Relaxed structures: Pm-3m Ca3PN(100) on P42/mnm SnO2(100)

2 cells of Ca3PN(100) on 3 of SnO2(100), with [001] along [010]; the film is strained by +2.3% and +1.2% in the plane and −0.4% along its normal. The learned potential PET-MAD placed the film on the substrate, for up to three pairs of terminations. DFT then relaxed up to 6 Å on each side of the interface, with the rest of the substrate held and the rest of the film rigid, and the same atoms of each slab alone.

The interface (30 Ca, 10 N, 48 O, 10 P and 24 Sn atoms), relaxed in r2SCAN+rVV10:
122
Lattice="0 4.7519 0 -9.6145 0 0 0 0 56" pbc="T T F"
O -6.41 1.725 6.553
O -3.206 1.725 6.553
O -0.001 1.725 6.553
Sn -8.013 2.321 7.587
Sn -4.808 2.321 7.587
Sn -1.603 2.321 7.587
O -6.41 3.425 8.447
O -3.205 3.425 8.447
O 0 3.425 8.447
O -8.013 0.973 9.104
O -4.809 0.973 9.104
O -1.604 0.973 9.104
Sn -6.411 0.005 9.989
Sn -3.206 0.005 9.989
Sn -0.001 0.005 9.989
O -8.013 3.822 10.897
O -4.809 3.822 10.897
O -1.604 3.822 10.897
O -6.41 1.451 11.448
O -3.205 1.451 11.448
O 0 1.451 11.448
Sn -8.012 2.376 12.361
Sn -4.807 2.376 12.361
Sn -1.602 2.376 12.361
O -6.41 3.3 13.285
O -3.205 3.3 13.285
O 0 3.3 13.285
O -8.012 0.923 13.814
O -4.807 0.923 13.814
O -1.602 0.923 13.814
Sn -6.41 0 14.737
Sn -3.205 0 14.737
Sn 0 0 14.737
O -8.012 3.828 15.661
O -4.807 3.828 15.661
O -1.602 3.828 15.661
O -6.41 1.452 16.19
O -3.205 1.452 16.19
O 0 1.452 16.19
Sn -8.012 2.376 17.113
Sn -4.807 2.376 17.113
Sn -1.602 2.376 17.113
O -6.41 3.3 18.037
O -3.205 3.3 18.037
O 0 3.3 18.037
O -8.012 0.923 18.565
O -4.807 0.923 18.565
O -1.602 0.923 18.565
Sn -6.41 0 19.489
Sn -3.205 0 19.489
Sn 0 0 19.489
O -8.016 3.834 20.446
O -4.817 3.824 20.41
O -1.609 3.816 20.404
O -9.607 1.421 21.002
O -6.45 1.431 21.007
O -3.237 1.384 21.011
Sn -4.853 2.381 21.844
Sn -1.619 2.352 21.824
Sn -8.029 2.424 21.93
O -3.231 3.307 22.732
O -0.099 3.325 22.806
O -6.38 3.365 22.855
O -1.627 0.958 23.428
O -8.06 1.061 23.468
O -4.871 1.069 23.495
Sn -3.273 0.018 24.1
Sn 0 4.734 24.271
Sn -6.528 0.023 24.383
O -8.107 3.704 25.106
O -3.209 3.643 25.666
O -0.591 0.438 26.085
N -5.849 0.287 26.264
Ca -5.137 2.6 26.459
Ca -8.239 0.06 27.148
Ca -2.209 4.642 27.429
Ca -5.511 0.185 28.715
P -3.41 2.37 28.874
P -7.626 2.49 28.875
Ca -0.732 2.451 30.434
Ca -8.008 0.086 30.895
N -0.764 0.076 30.925
N -5.548 0.1 31.003
Ca -3.117 0.087 30.986
Ca -5.577 2.482 31.017
Ca -5.563 0.095 33.271
Ca -0.755 0.095 33.271
P -7.966 2.471 33.271
P -3.159 2.471 33.271
Ca -7.966 0.095 35.611
N -5.563 0.095 35.611
Ca -3.159 0.095 35.611
N -0.755 0.095 35.611
Ca -5.563 2.471 35.611
Ca -0.755 2.471 35.611
Ca -5.563 0.095 37.951
Ca -0.755 0.095 37.951
P -7.966 2.471 37.951
P -3.159 2.471 37.951
Ca -7.966 0.095 40.291
N -5.563 0.095 40.291
Ca -3.159 0.095 40.291
N -0.755 0.095 40.291
Ca -5.563 2.471 40.291
Ca -0.755 2.471 40.291
Ca -5.563 0.095 42.631
Ca -0.755 0.095 42.631
P -7.966 2.471 42.631
P -3.159 2.471 42.631
Ca -7.967 0.089 44.667
N -5.601 0.092 44.986
N -0.748 0.092 44.967
Ca -5.546 2.469 44.976
Ca -0.843 2.468 45.031
Ca -3.153 0.091 45.119
P -7.922 2.475 46.971
Ca -9.583 0.092 47.239
Ca -5.899 0.094 47.237
P -3.414 2.472 47.226
Ca -2.802 0.091 48.939
N -0.709 0.091 49.364
Ca -0.147 2.468 49.479

The strained slab of Pm-3m Ca3PN(100) alone (30 Ca, 10 N and 10 P atoms), relaxed in r2SCAN+rVV10:
50
Lattice="0 4.7519 0 -9.6145 0 0 0 0 38.4" pbc="T T F"
Ca -5.221 2.515 7.648
N -5.786 0.139 7.755
Ca -7.884 0.139 8.211
Ca -5.047 0.139 9.891
Ca -1.353 0.139 9.918
P -8.473 2.515 9.896
P -3.373 2.515 10.167
Ca -8.215 0.139 12.018
Ca -5.884 2.515 12.117
N -5.805 0.139 12.163
N -1.049 0.139 12.157
Ca -0.995 2.515 12.169
Ca -3.413 0.138 12.476
Ca -5.819 0.14 14.521
Ca -1.011 0.14 14.521
P -8.222 2.516 14.521
P -3.415 2.516 14.521
Ca -8.222 0.14 16.86
N -5.819 0.14 16.86
Ca -3.415 0.14 16.86
N -1.011 0.14 16.86
Ca -5.819 2.516 16.86
Ca -1.011 2.516 16.86
Ca -5.819 0.14 19.201
Ca -1.011 0.14 19.201
P -8.222 2.516 19.201
P -3.415 2.516 19.201
Ca -8.222 0.14 21.541
N -5.819 0.14 21.541
Ca -3.415 0.14 21.541
N -1.011 0.14 21.541
Ca -5.819 2.516 21.541
Ca -1.011 2.516 21.541
Ca -5.819 0.14 23.88
Ca -1.011 0.14 23.88
P -8.222 2.516 23.88
P -3.415 2.516 23.88
Ca -8.223 0.134 25.916
N -5.857 0.137 26.235
N -1.004 0.138 26.217
Ca -5.802 2.514 26.226
Ca -1.099 2.513 26.281
Ca -3.409 0.136 26.368
P -8.178 2.52 28.221
Ca -6.155 0.139 28.486
Ca -0.225 0.137 28.489
P -3.67 2.517 28.475
Ca -3.058 0.136 30.188
N -0.965 0.136 30.613
Ca -0.403 2.513 30.728

The interface (30 Ca, 10 N, 48 O, 10 P and 24 Sn atoms), relaxed in r2SCAN+rVV10:
122
Lattice="0 4.7519 0 -9.6145 0 0 0 0 56" pbc="T T F"
O -6.41 1.725 6.681
O -3.206 1.725 6.681
O -0.001 1.725 6.681
Sn -8.013 2.321 7.715
Sn -4.808 2.321 7.715
Sn -1.603 2.321 7.715
O -6.41 3.425 8.574
O -3.205 3.425 8.574
O 0 3.425 8.574
O -8.013 0.973 9.232
O -4.809 0.973 9.232
O -1.604 0.973 9.232
Sn -6.411 0.005 10.117
Sn -3.206 0.005 10.117
Sn -0.001 0.005 10.117
O -8.013 3.822 11.025
O -4.809 3.822 11.025
O -1.604 3.822 11.025
O -6.41 1.451 11.576
O -3.205 1.451 11.576
O 0 1.451 11.576
Sn -8.012 2.376 12.489
Sn -4.807 2.376 12.489
Sn -1.602 2.376 12.489
O -6.41 3.3 13.412
O -3.205 3.3 13.412
O 0 3.3 13.412
O -8.012 0.923 13.941
O -4.807 0.923 13.941
O -1.602 0.923 13.941
Sn -6.41 0 14.865
Sn -3.205 0 14.865
Sn 0 0 14.865
O -8.012 3.828 15.788
O -4.807 3.828 15.788
O -1.602 3.828 15.788
O -6.41 1.452 16.317
O -3.205 1.452 16.317
O 0 1.452 16.317
Sn -8.012 2.376 17.241
Sn -4.807 2.376 17.241
Sn -1.602 2.376 17.241
O -6.41 3.3 18.164
O -3.205 3.3 18.164
O 0 3.3 18.164
O -8.012 0.923 18.693
O -4.807 0.923 18.693
O -1.602 0.923 18.693
Sn -6.41 0 19.617
Sn -3.205 0 19.617
Sn 0 0 19.617
O -8.01 3.827 20.55
O -1.602 3.834 20.538
O -4.814 3.837 20.566
O -3.242 1.473 21.049
O -9.59 1.401 21.122
O -6.403 1.433 21.124
Sn -1.625 2.374 21.947
Sn -7.998 2.378 21.991
Sn -4.809 2.383 22.024
O -3.21 3.324 22.928
O -0.006 3.271 22.916
O -6.426 3.375 22.928
O -1.718 0.961 23.372
O -4.803 1.051 23.617
O -7.871 1.162 23.694
Sn -0.07 0.065 24.299
Sn -6.358 4.698 24.449
Sn -3.233 4.698 24.43
O -4.831 3.908 25.435
O -7.503 4.452 26.089
Ca -8.346 2.111 26.176
O -0.691 3.26 26.544
P -1.843 4.429 26.58
Ca -4.452 4.105 27.743
Ca -1.805 2.007 28.144
Ca -8.816 4.254 28.309
N -4.186 1.742 28.381
N -8.605 1.836 28.412
Ca -6.397 1.777 29.121
Ca -3.741 1.633 30.643
Ca -9.095 1.796 30.707
P -1.53 4.109 30.791
P -6.48 4.158 30.833
N -8.822 1.738 33.03
Ca -6.418 1.738 33.03
N -4.015 1.738 33.03
Ca -1.611 1.738 33.03
Ca -8.822 4.114 33.03
Ca -4.015 4.114 33.03
Ca -8.822 1.738 35.37
Ca -4.015 1.738 35.37
P -6.418 4.114 35.37
P -1.611 4.114 35.37
N -8.822 1.738 37.71
Ca -6.418 1.738 37.71
N -4.015 1.738 37.71
Ca -1.611 1.738 37.71
Ca -8.822 4.114 37.71
Ca -4.015 4.114 37.71
Ca -8.822 1.738 40.05
Ca -4.015 1.738 40.05
P -6.418 4.114 40.05
P -1.611 4.114 40.05
N -8.822 1.738 42.39
Ca -6.418 1.738 42.39
N -4.015 1.738 42.39
Ca -1.611 1.738 42.39
Ca -8.822 4.114 42.39
Ca -4.015 4.114 42.39
P -6.366 4.116 44.577
P -1.741 4.12 44.622
Ca -4.134 1.738 44.689
Ca -8.628 1.731 44.762
Ca -1.561 1.735 46.569
Ca -4.137 4.113 46.858
N -8.896 1.734 47.048
N -3.849 1.737 47.117
Ca -6.551 1.732 47.167
Ca -8.68 4.109 47.658
P -6.054 4.112 48.93
Ca -4.49 1.743 49.337

The strained slab of Pm-3m Ca3PN(100) alone (30 Ca, 10 N and 10 P atoms), relaxed in r2SCAN+rVV10:
50
Lattice="0 4.7519 0 -9.6145 0 0 0 0 38.4" pbc="T T F"
Ca -9.329 1.749 7.548
P -1.268 4.125 7.949
Ca -3.867 4.124 9.317
Ca -1.76 1.749 9.712
N -8.692 1.749 9.759
N -4.113 1.749 9.861
Ca -8.988 4.125 10.048
Ca -6.399 1.749 10.303
Ca -8.966 1.749 12.224
Ca -3.855 1.748 12.156
P -6.581 4.125 12.241
P -1.59 4.125 12.282
N -8.851 1.749 14.52
Ca -6.447 1.749 14.52
N -4.043 1.749 14.52
Ca -1.64 1.749 14.52
Ca -8.851 4.125 14.52
Ca -4.043 4.125 14.52
Ca -8.851 1.749 16.86
Ca -4.043 1.749 16.86
P -6.447 4.125 16.86
P -1.64 4.125 16.86
N -8.851 1.749 19.2
Ca -6.447 1.749 19.2
N -4.043 1.749 19.2
Ca -1.64 1.749 19.2
Ca -8.851 4.125 19.2
Ca -4.043 4.125 19.2
Ca -8.851 1.749 21.54
Ca -4.043 1.749 21.54
P -6.447 4.125 21.54
P -1.64 4.125 21.54
N -8.851 1.749 23.88
Ca -6.447 1.749 23.88
N -4.043 1.749 23.88
Ca -1.64 1.749 23.88
Ca -8.851 4.125 23.88
Ca -4.043 4.125 23.88
P -6.395 4.127 26.067
P -1.77 4.131 26.112
Ca -4.163 1.749 26.179
Ca -8.657 1.743 26.252
Ca -1.59 1.746 28.059
Ca -4.166 4.125 28.348
N -8.925 1.746 28.538
N -3.878 1.748 28.607
Ca -6.58 1.744 28.657
Ca -8.709 4.12 29.148
P -6.082 4.124 30.42
Ca -4.519 1.754 30.827
